Relaxed structures from a DFT study of interstitial O in a stack of monoclinic HfO2(010) between Mo(110) electrodes

They can include metastable forms and reference structures, such as a clean host or a free molecule. Learned potentials proposed many of the starting structures, and made any amorphous part.

A periodic cell (Hf56Mo75O113), relaxed in r2SCAN:
244
Lattice="10.59 0 0 -1.6816 10.0883 0 0.6864 0.2743 29.7696" pbc="T T T"
Mo 9.137 2.888 0.042
Mo 1.227 3.586 -0.002
Mo 1.681 8.904 0.048
Mo 6.669 5.009 0.13
Mo 1.388 6.314 0.091
Mo 8.996 0.196 0.155
Mo 4.951 0.572 2.117
Mo 7.596 1.224 2.14
Mo 5.111 3.218 2.053
Mo 7.909 3.95 2.144
Mo 2.715 5.296 2.121
Mo 5.371 5.934 2.136
Mo 3.015 7.982 2.141
Mo -0.21 1.92 2.22
Mo 2.437 2.6 2.181
Mo -0.032 4.614 2.178
Mo 8.155 6.682 2.165
Mo 0.256 7.276 2.182
Mo 5.711 8.645 2.17
Mo 8.441 9.341 2.197
Mo 0.537 9.993 2.167
Mo 6.458 4.814 4.2
Mo 6.396 2.251 4.349
Mo 3.92 4.289 4.349
Mo 8.865 0.238 4.408
Mo 0.983 0.93 4.397
Mo 3.698 1.602 4.354
Mo 9.115 2.939 4.37
Mo 1.246 3.618 4.378
Mo 9.44 5.629 4.385
Mo 1.488 6.3 4.377
Mo 4.207 6.984 4.381
Mo 6.956 7.663 4.377
Mo -0.931 8.355 4.445
Mo 1.763 9.003 4.359
Mo 4.471 9.659 4.397
O 7.657 5.805 5.403
Mo 2.944 7.992 6.535
Mo 4.944 0.586 6.576
Mo 7.657 1.302 6.578
Mo 10.352 1.958 6.611
Mo 2.518 2.65 6.565
Mo 5.18 3.296 6.584
Mo 0.043 4.665 6.641
Mo 2.715 5.318 6.566
Mo 0.302 7.373 6.626
Mo 0.56 10.061 6.614
Mo 7.93 3.986 6.652
Mo 5.408 6.036 6.677
Mo 5.699 8.689 6.657
Mo 8.403 9.382 6.668
Mo 8.169 6.823 7.017
Mo 4.059 7.044 8.617
Mo 1.046 1.014 8.674
Mo 6.349 2.308 8.672
Mo 9.135 2.936 8.719
Mo 1.786 9.008 8.711
Mo 8.759 0.281 8.824
Mo 1.397 3.608 8.755
Mo 3.93 4.355 8.818
Mo 9.578 5.647 8.82
Mo 4.551 9.743 8.778
Mo 3.796 1.707 8.863
Mo 6.431 5.071 8.918
Mo -0.905 8.495 8.896
Mo 1.435 6.228 8.974
Mo 7.059 7.72 9.081
O 3.478 8.638 10.278
O 6.802 3.513 10.389
O 9.41 4.217 10.393
O 0.565 9.143 10.45
O 9.02 1.494 10.572
O 6.697 6.304 10.725
O 3.594 1.433 10.846
O 1.493 6.487 11.005
Hf 0.008 2.649 11.309
Hf 4.966 7.459 11.306
Hf 5.241 2.55 11.414
Hf -0.309 7.433 11.421
Hf 2.66 4.916 11.626
Hf 7.907 4.78 11.733
Hf 2.116 9.736 11.77
Hf 7.471 9.898 11.776
O 0.281 0.839 12.28
O 5.558 0.756 12.311
O 4.427 5.852 12.327
O 9.664 5.846 12.454
O 1.341 3.541 12.638
O 6.05 8.532 12.673
O 3.976 3.462 12.824
O 8.686 8.474 12.811
O 9.273 3.409 12.87
O 6.608 3.478 12.866
O 3.395 8.403 12.933
O 0.748 8.472 12.896
O 2.901 0.789 13.317
O 8.158 0.833 13.253
O 7.163 5.878 13.308
O 1.971 5.81 13.421
Hf 0.149 4.858 13.914
Hf 5.397 4.87 13.917
Hf 4.72 9.847 13.889
Hf -0.552 9.867 13.889
Hf 2.763 2.565 14.312
Hf 8.041 2.584 14.337
Hf 7.302 7.619 14.32
Hf 2.021 7.595 14.373
O 6.29 1.519 14.947
O 0.99 1.557 14.896
O 5.428 6.649 14.922
O 0.159 6.601 14.973
O 8.701 9.018 15.344
O 1.527 3.949 15.449
O 4.172 3.969 15.364
O 9.472 3.978 15.373
O 3.409 9.028 15.408
O 6.067 9.009 15.415
O 6.805 3.983 15.473
O 0.745 9.015 15.481
O 3.642 1.567 15.868
O 8.949 1.553 15.856
O 2.821 6.597 15.945
O 8.111 6.595 15.861
Hf 0.127 2.583 16.474
Hf 5.422 2.577 16.485
Hf -0.692 7.632 16.497
Hf 4.603 7.622 16.51
Hf 2.838 4.818 16.931
Hf 8.132 4.832 16.922
Hf 2.022 9.884 16.926
Hf 7.318 9.886 16.906
O 10.771 0.822 17.522
O 4.633 5.85 17.542
O 5.462 0.838 17.56
O 9.905 5.87 17.554
O 5.886 8.496 17.95
O 1.42 3.442 17.956
O 4.073 3.441 18.049
O 6.718 3.438 17.965
O 9.367 3.438 18.023
O 0.595 8.485 17.972
O 8.528 8.491 18.026
O 3.242 8.495 18.063
O 8.109 0.819 18.438
O 7.258 5.871 18.446
O 2.82 0.824 18.455
O 1.982 5.86 18.47
Hf 0.201 4.841 19.074
Hf 5.496 4.834 19.083
Hf -0.634 9.883 19.069
Hf 4.657 9.881 19.082
Hf 2.781 2.579 19.516
Hf 8.083 2.578 19.497
Hf 1.941 7.622 19.518
Hf 7.233 7.623 19.501
O 1.017 1.549 20.12
O 6.317 1.541 20.15
O 0.17 6.596 20.133
O 5.457 6.594 20.138
O 9.499 3.975 20.522
O 8.655 9.009 20.519
O 1.565 3.976 20.632
O 4.21 3.974 20.565
O 6.858 3.972 20.624
O 0.711 9.017 20.634
O 3.363 9.015 20.561
O 6.005 9.005 20.635
O 8.972 1.542 21.008
O 8.104 6.586 21.03
O 3.656 1.558 21.056
O 2.809 6.591 21.066
Hf 0.147 2.595 21.653
Hf 5.445 2.586 21.666
Hf -0.724 7.63 21.657
Hf 4.578 7.611 21.683
Hf 2.867 4.84 22.12
Hf 8.145 4.832 22.092
Hf 1.999 9.876 22.096
Hf 7.291 9.88 22.072
O 5.454 0.834 22.727
O 10.762 0.813 22.676
O 4.647 5.853 22.738
O 9.925 5.854 22.686
O 6.753 3.436 23.128
O 9.387 3.418 23.135
O 1.47 3.467 23.131
O 0.544 8.508 23.14
O 3.191 8.488 23.232
O 5.83 8.482 23.168
O 8.481 8.471 23.169
O 4.113 3.451 23.258
O 8.097 0.783 23.606
O 2.877 0.781 23.683
O 2.021 5.883 23.689
O 7.289 5.868 23.67
Hf 0.209 4.869 24.227
Hf -0.712 9.897 24.239
Hf 5.534 4.82 24.292
Hf 4.587 9.894 24.257
Hf 8.165 2.549 24.647
Hf 2.844 2.56 24.677
Hf 1.845 7.658 24.701
Hf 7.179 7.652 24.678
O 1.072 1.599 25.162
O 0.082 6.64 25.235
O 6.405 1.5 25.347
O 5.401 6.586 25.344
O 9.521 3.996 25.566
O 8.513 9.064 25.638
O 6.931 3.883 25.774
O 4.305 4.028 25.828
O 3.222 9.061 25.762
O 1.612 3.932 25.887
O 0.552 8.977 25.862
O 5.868 8.983 25.877
O 9.243 1.485 26.078
O 3.871 1.669 26.233
O 2.676 6.656 26.328
O 7.984 6.682 26.299
Hf 4.439 7.664 26.789
Hf 0.337 2.56 26.885
Hf 9.728 7.679 26.857
Hf 5.683 2.551 26.978
Hf 8.282 4.827 27.148
Hf 2.957 4.853 27.182
Hf 7.002 10.048 27.2
Hf 1.554 10.136 27.22
O 1.494 1.016 27.593
O 10.038 5.818 27.611
O 7.204 1.306 27.889
O 9.323 3.249 27.913
O 4.53 6 28.039
O 6.628 4.1 28.275
O 8.524 9.057 28.294
O 4.954 0.353 28.366
Mo 5.03 9.97 29.525
Mo 1.706 1.28 29.623
Mo 4.564 4.473 29.628
Mo 10.071 6.012 29.6
Mo 4.315 1.875 29.729
Mo 7.188 2.482 29.723
Mo 4.98 7.318 29.689
Mo -0.287 8.567 29.689
Mo 7.485 7.895 29.766

A periodic cell (Hf56Mo75O113), relaxed in r2SCAN:
244
Lattice="10.59 0 0 -1.6816 10.0883 0 0.6864 0.2743 29.7696" pbc="T T T"
Mo 9.157 2.891 0.046
Mo 1.258 3.581 0.013
Mo 1.691 8.909 0.048
Mo 1.41 6.317 0.093
Mo 9.005 0.205 0.158
Mo 6.688 5.02 0.157
Mo 4.951 0.593 2.136
Mo 5.176 3.269 2.141
Mo 2.749 5.285 2.138
Mo 8.144 6.681 2.143
Mo 3.004 8.001 2.144
Mo 5.68 8.675 2.139
Mo 7.604 1.247 2.155
Mo -0.182 1.907 2.227
Mo 2.475 2.599 2.189
Mo 7.938 3.923 2.157
Mo 0.004 4.592 2.173
Mo 5.369 5.953 2.151
Mo 0.289 7.259 2.184
Mo 8.438 9.354 2.196
Mo 0.543 9.99 2.164
O 8.059 6.499 4.211
Mo 8.843 0.272 4.417
Mo 0.995 0.889 4.397
Mo 3.709 1.591 4.375
Mo 6.416 2.288 4.376
Mo 9.143 2.924 4.406
Mo 1.337 3.545 4.387
Mo 3.981 4.281 4.369
Mo 6.642 4.95 4.396
Mo 1.54 6.262 4.382
Mo 4.191 6.986 4.384
Mo 6.677 7.848 4.382
Mo -0.923 8.326 4.431
Mo 1.741 8.985 4.365
Mo 4.399 9.719 4.394
Mo 9.672 5.452 4.463
Mo 2.954 7.961 6.547
Mo 4.933 0.566 6.583
Mo 7.65 1.279 6.595
Mo 10.367 1.897 6.638
Mo 2.536 2.606 6.579
Mo 5.203 3.28 6.602
Mo 7.914 3.951 6.645
Mo 2.738 5.278 6.587
Mo 5.442 5.991 6.62
Mo 0.304 7.325 6.622
Mo 8.395 9.315 6.645
Mo 0.546 10.009 6.615
Mo 0.07 4.591 6.657
Mo 5.66 8.672 6.668
Mo 8.106 6.627 6.786
Mo 1.1 0.914 8.696
Mo 6.365 2.259 8.69
Mo 4.031 7.02 8.669
Mo 1.772 8.966 8.71
Mo 8.77 0.203 8.816
Mo 9.173 2.858 8.755
Mo 1.395 3.53 8.771
Mo 3.939 4.344 8.814
Mo 9.498 5.621 8.767
Mo -0.921 8.328 8.816
Mo 4.54 9.723 8.799
Mo 3.802 1.668 8.869
Mo 6.442 5.027 8.908
Mo 1.424 6.183 8.949
Mo 7.018 7.616 8.928
O 3.48 8.559 10.272
O 6.818 3.487 10.389
O 9.409 4.22 10.378
O 0.461 9.175 10.395
O 9.048 1.485 10.535
O 6.726 6.268 10.685
O 3.577 1.445 10.857
O 1.461 6.468 10.989
Hf 0.023 2.655 11.311
Hf 5.035 7.423 11.265
Hf 5.234 2.551 11.412
Hf -0.31 7.417 11.404
Hf 2.667 4.929 11.615
Hf 7.912 4.758 11.736
Hf 2.108 9.733 11.738
Hf 7.451 9.91 11.781
O 0.268 0.842 12.28
O 5.541 0.75 12.298
O 4.429 5.864 12.328
O 9.652 5.848 12.451
O 1.346 3.549 12.638
O 6.04 8.535 12.672
O 3.975 3.47 12.823
O 8.671 8.479 12.788
O 9.271 3.405 12.864
O 6.603 3.477 12.867
O 3.365 8.429 12.945
O 0.739 8.475 12.861
O 8.137 0.844 13.235
O 2.893 0.787 13.302
O 7.148 5.886 13.287
O 1.966 5.822 13.411
Hf 0.152 4.864 13.911
Hf 5.392 4.874 13.913
Hf 4.701 9.844 13.881
Hf -0.556 9.868 13.874
Hf 2.761 2.562 14.305
Hf 8.034 2.586 14.338
Hf 7.296 7.621 14.313
Hf 2.016 7.606 14.366
O 6.283 1.521 14.944
O 0.987 1.557 14.889
O 5.43 6.649 14.926
O 0.152 6.608 14.964
O 8.697 9.018 15.332
O 1.524 3.951 15.443
O 4.169 3.971 15.364
O 9.47 3.98 15.368
O 3.406 9.033 15.417
O 6.062 9.013 15.409
O 6.804 3.985 15.471
O 0.742 9.019 15.469
O 8.948 1.553 15.849
O 3.638 1.568 15.863
O 2.819 6.6 15.935
O 8.108 6.595 15.853
Hf 0.125 2.585 16.469
Hf 5.417 2.58 16.484
Hf -0.696 7.636 16.491
Hf 4.6 7.626 16.509
Hf 2.836 4.823 16.928
Hf 8.13 4.836 16.92
Hf 2.018 9.886 16.924
Hf 7.314 9.887 16.902
O 10.768 0.824 17.518
O 4.627 5.855 17.544
O 5.456 0.843 17.562
O 9.903 5.875 17.55
O 5.883 8.501 17.948
O 1.418 3.447 17.952
O 4.069 3.446 18.049
O 6.715 3.443 17.964
O 9.365 3.442 18.02
O 0.592 8.491 17.966
O 8.524 8.494 18.021
O 3.239 8.498 18.065
O 8.106 0.824 18.435
O 7.256 5.876 18.444
O 2.817 0.829 18.455
O 1.979 5.865 18.467
Hf 0.199 4.845 19.072
Hf 5.494 4.838 19.083
Hf -0.637 9.888 19.067
Hf 4.654 9.886 19.083
Hf 2.78 2.583 19.517
Hf 8.082 2.583 19.498
Hf 1.939 7.626 19.52
Hf 7.232 7.627 19.503
O 1.014 1.555 20.119
O 0.168 6.601 20.132
O 5.456 6.599 20.14
O 6.317 1.546 20.152
O 9.498 3.98 20.522
O 8.654 9.014 20.517
O 1.564 3.981 20.634
O 4.21 3.979 20.566
O 6.857 3.976 20.628
O 0.71 9.022 20.634
O 3.363 9.021 20.564
O 6.005 9.01 20.637
O 8.972 1.546 21.009
O 8.103 6.591 21.032
O 3.656 1.563 21.058
O 2.809 6.596 21.068
Hf 0.146 2.601 21.655
Hf 5.444 2.592 21.67
Hf -0.724 7.636 21.658
Hf 4.578 7.617 21.687
Hf 2.867 4.846 22.124
Hf 8.144 4.838 22.096
Hf 2 9.882 22.1
Hf 7.29 9.886 22.075
O 5.454 0.84 22.732
O 10.763 0.819 22.679
O 4.647 5.859 22.742
O 9.925 5.859 22.689
O 6.751 3.443 23.135
O 9.386 3.423 23.138
O 1.469 3.474 23.135
O 0.546 8.515 23.143
O 3.192 8.495 23.237
O 5.831 8.49 23.172
O 8.482 8.477 23.17
O 4.112 3.458 23.261
O 8.098 0.792 23.609
O 2.879 0.789 23.687
O 2.022 5.889 23.695
O 7.29 5.874 23.677
Hf 0.209 4.877 24.233
Hf -0.71 9.902 24.243
Hf 5.534 4.83 24.297
Hf 4.59 9.901 24.263
Hf 2.845 2.567 24.683
Hf 8.165 2.556 24.656
Hf 1.847 7.664 24.708
Hf 7.182 7.66 24.684
O 1.073 1.605 25.165
O 0.084 6.648 25.238
O 6.41 1.504 25.359
O 5.401 6.597 25.351
O 9.52 4.004 25.571
O 8.518 9.068 25.639
O 6.93 3.889 25.791
O 4.306 4.037 25.831
O 3.226 9.069 25.768
O 1.613 3.936 25.9
O 0.557 8.985 25.871
O 5.872 8.991 25.883
O 9.244 1.492 26.085
O 3.879 1.678 26.236
O 2.681 6.665 26.337
O 7.986 6.69 26.307
Hf 4.443 7.674 26.801
Hf 0.336 2.562 26.89
Hf 9.732 7.687 26.867
Hf 5.685 2.56 26.99
Hf 8.285 4.838 27.16
Hf 2.963 4.86 27.19
Hf 1.564 10.146 27.226
Hf 6.998 10.056 27.214
O 1.506 1.028 27.598
O 10.043 5.821 27.612
O 7.216 1.334 27.906
O 9.326 3.259 27.921
O 4.539 6.002 28.044
O 6.63 4.119 28.303
O 8.533 9.062 28.29
O 4.969 0.362 28.369
Mo 5.038 9.993 29.537
Mo 1.731 1.278 29.63
Mo 4.609 4.479 29.632
Mo 10.104 6.007 29.607
Mo 7.19 2.495 29.744
Mo 4.984 7.288 29.707
Mo -0.283 8.568 29.705
Mo 4.349 1.88 29.756
Mo 7.497 7.896 29.757

A periodic cell (Hf56Mo75O113), relaxed in r2SCAN:
244
Lattice="10.59 0 0 -1.6816 10.0883 0 0.6864 0.2743 29.7696" pbc="T T T"
Mo 3.666 1.58 -0.001
Mo 1.223 3.569 0.018
Mo 9.12 2.855 0.056
Mo 6.671 4.967 0.142
Mo 1.394 6.284 0.097
Mo 1.67 8.873 0.06
Mo 8.994 0.182 0.159
Mo 4.948 0.556 2.132
Mo 5.157 3.228 2.14
Mo 2.706 5.267 2.138
Mo 5.338 5.872 2.105
Mo 8.148 6.632 2.146
Mo 2.993 7.96 2.136
Mo 5.679 8.619 2.119
Mo 7.611 1.207 2.178
Mo -0.208 1.886 2.241
Mo 2.448 2.577 2.185
Mo 7.904 3.924 2.167
Mo -0.044 4.577 2.199
Mo 0.243 7.248 2.196
Mo 8.437 9.319 2.21
Mo 0.534 9.979 2.169
Mo 6.799 7.473 4.153
Mo 8.862 0.236 4.429
Mo 0.998 0.914 4.426
Mo 3.7 1.583 4.373
Mo 6.415 2.241 4.381
Mo 9.108 2.907 4.411
Mo 1.238 3.59 4.396
Mo 3.937 4.255 4.364
Mo 6.649 4.911 4.378
Mo 9.368 5.606 4.418
Mo 1.486 6.265 4.381
Mo 4.182 6.943 4.369
Mo -0.894 8.31 4.41
Mo 1.741 8.966 4.368
Mo 4.437 9.646 4.372
O 7.407 8.509 5.713
Mo 2.946 7.943 6.544
Mo 4.943 0.545 6.583
Mo 7.645 1.283 6.609
Mo 2.523 2.615 6.605
Mo 5.197 3.281 6.589
Mo 0.011 4.641 6.607
Mo 2.7 5.285 6.582
Mo 5.423 5.952 6.609
Mo 0.284 7.326 6.628
Mo 0.59 10.035 6.647
Mo 10.354 1.965 6.664
Mo 7.9 3.985 6.656
Mo 8.085 6.628 6.736
Mo 5.593 8.638 6.681
Mo 8.635 9.51 6.886
Mo 6.383 2.275 8.677
Mo 9.467 5.612 8.742
Mo 4.038 7.046 8.673
Mo 1.8 8.935 8.735
Mo 8.733 0.211 8.829
Mo 3.847 1.683 8.834
Mo 9.163 2.919 8.77
Mo 1.359 3.519 8.768
Mo 3.934 4.363 8.829
Mo 4.552 9.704 8.818
Mo 1.302 0.953 8.898
Mo 6.407 5.04 8.931
Mo 1.425 6.224 8.925
Mo -0.93 8.334 8.871
Mo 7.055 7.657 9.017
O 3.466 8.562 10.293
O 6.862 3.485 10.373
O 9.458 4.248 10.411
O 0.392 9.307 10.37
O 9.12 1.479 10.499
O 6.697 6.266 10.712
O 3.581 1.486 10.843
O 1.457 6.465 10.979
Hf 0.036 2.679 11.334
Hf 5.02 7.453 11.294
Hf 5.247 2.583 11.396
Hf -0.293 7.429 11.399
Hf 2.683 4.946 11.614
Hf 7.923 4.796 11.724
Hf 2.126 9.78 11.729
Hf 7.469 9.917 11.789
O 5.537 0.781 12.301
O 0.261 0.868 12.315
O 4.428 5.884 12.346
O 9.655 5.886 12.457
O 1.364 3.567 12.648
O 6.054 8.553 12.684
O 3.99 3.487 12.825
O 0.762 8.5 12.833
O 8.683 8.501 12.801
O 9.284 3.436 12.876
O 6.615 3.503 12.851
O 3.387 8.45 12.94
O 8.136 0.872 13.215
O 2.899 0.81 13.296
O 7.165 5.901 13.297
O 1.968 5.846 13.405
Hf 0.16 4.886 13.914
Hf 5.405 4.888 13.914
Hf -0.542 9.883 13.879
Hf 4.712 9.866 13.881
Hf 2.773 2.583 14.303
Hf 8.043 2.608 14.335
Hf 7.308 7.635 14.319
Hf 2.029 7.627 14.358
O 6.294 1.54 14.941
O 1.006 1.569 14.9
O 5.444 6.664 14.929
O 0.161 6.631 14.96
O 8.71 9.033 15.339
O 1.532 3.972 15.44
O 4.179 3.987 15.364
O 9.481 3.998 15.374
O 3.418 9.049 15.413
O 6.072 9.033 15.407
O 6.815 3.999 15.468
O 0.757 9.033 15.461
O 8.959 1.566 15.839
O 3.651 1.581 15.86
O 2.828 6.616 15.927
O 8.118 6.61 15.859
Hf 0.135 2.598 16.467
Hf 5.426 2.593 16.482
Hf -0.686 7.648 16.492
Hf 4.608 7.64 16.506
Hf 2.845 4.838 16.925
Hf 8.14 4.848 16.921
Hf 2.029 9.9 16.921
Hf 7.324 9.902 16.901
O 10.773 0.839 17.521
O 4.634 5.868 17.543
O 5.465 0.854 17.56
O 9.913 5.886 17.55
O 1.427 3.457 17.95
O 5.892 8.51 17.946
O 4.077 3.458 18.046
O 6.723 3.453 17.962
O 9.373 3.452 18.02
O 0.601 8.502 17.963
O 8.533 8.507 18.023
O 3.246 8.51 18.062
O 8.112 0.835 18.43
O 7.263 5.885 18.444
O 2.824 0.839 18.451
O 1.985 5.877 18.463
Hf 5.501 4.846 19.08
Hf 0.207 4.852 19.071
Hf -0.63 9.897 19.065
Hf 4.662 9.893 19.08
Hf 2.788 2.592 19.514
Hf 8.089 2.591 19.496
Hf 1.947 7.635 19.517
Hf 7.239 7.636 19.5
O 1.023 1.561 20.118
O 6.324 1.552 20.148
O 0.175 6.608 20.13
O 5.463 6.606 20.137
O 9.505 3.984 20.521
O 8.662 9.019 20.517
O 1.57 3.987 20.631
O 4.216 3.983 20.562
O 6.863 3.982 20.623
O 0.716 9.028 20.631
O 3.369 9.025 20.56
O 6.011 9.017 20.633
O 8.978 1.55 21.006
O 8.11 6.596 21.029
O 3.662 1.567 21.054
O 2.814 6.6 21.064
Hf 0.152 2.603 21.652
Hf 5.449 2.594 21.665
Hf -0.718 7.638 21.656
Hf 4.583 7.62 21.683
Hf 2.872 4.849 22.12
Hf 8.15 4.842 22.092
Hf 2.005 9.886 22.096
Hf 7.297 9.889 22.072
O 5.46 0.84 22.728
O 10.768 0.821 22.678
O 4.652 5.86 22.736
O 9.931 5.861 22.686
O 6.757 3.442 23.128
O 9.391 3.424 23.134
O 1.474 3.471 23.132
O 0.551 8.514 23.14
O 3.196 8.495 23.232
O 5.835 8.488 23.169
O 8.487 8.479 23.17
O 4.117 3.457 23.256
O 8.103 0.789 23.607
O 2.884 0.788 23.684
O 2.026 5.887 23.691
O 7.293 5.874 23.67
Hf 0.213 4.872 24.229
Hf -0.706 9.9 24.241
Hf 5.536 4.824 24.29
Hf 4.592 9.896 24.259
Hf 8.168 2.554 24.648
Hf 2.849 2.566 24.681
Hf 1.853 7.662 24.704
Hf 7.185 7.657 24.68
O 1.079 1.598 25.17
O 0.089 6.643 25.235
O 6.408 1.505 25.347
O 5.405 6.589 25.343
O 9.522 3.997 25.566
O 8.522 9.065 25.641
O 6.93 3.889 25.776
O 4.302 4.028 25.822
O 3.232 9.058 25.763
O 1.611 3.931 25.892
O 0.56 8.981 25.865
O 5.873 8.985 25.879
O 9.242 1.487 26.084
O 3.875 1.669 26.242
O 2.682 6.657 26.332
O 7.989 6.682 26.302
Hf 4.449 7.657 26.793
Hf 0.338 2.557 26.892
Hf 9.736 7.675 26.859
Hf 5.685 2.556 26.977
Hf 8.285 4.826 27.15
Hf 2.956 4.852 27.188
Hf 7.002 10.049 27.21
Hf 1.557 10.137 27.229
O 1.497 1.014 27.608
O 10.046 5.807 27.605
O 7.194 1.3 27.894
O 9.332 3.254 27.919
O 4.543 5.972 28.029
O 6.638 4.069 28.283
O 8.522 9.045 28.302
O 4.953 0.307 28.382
Mo 5.03 9.96 29.54
Mo 1.707 1.264 29.639
Mo 4.568 4.443 29.629
Mo 10.082 6.004 29.593
Mo 7.183 2.456 29.733
Mo 4.967 7.259 29.691
Mo -0.287 8.547 29.681
Mo 7.48 7.859 29.754
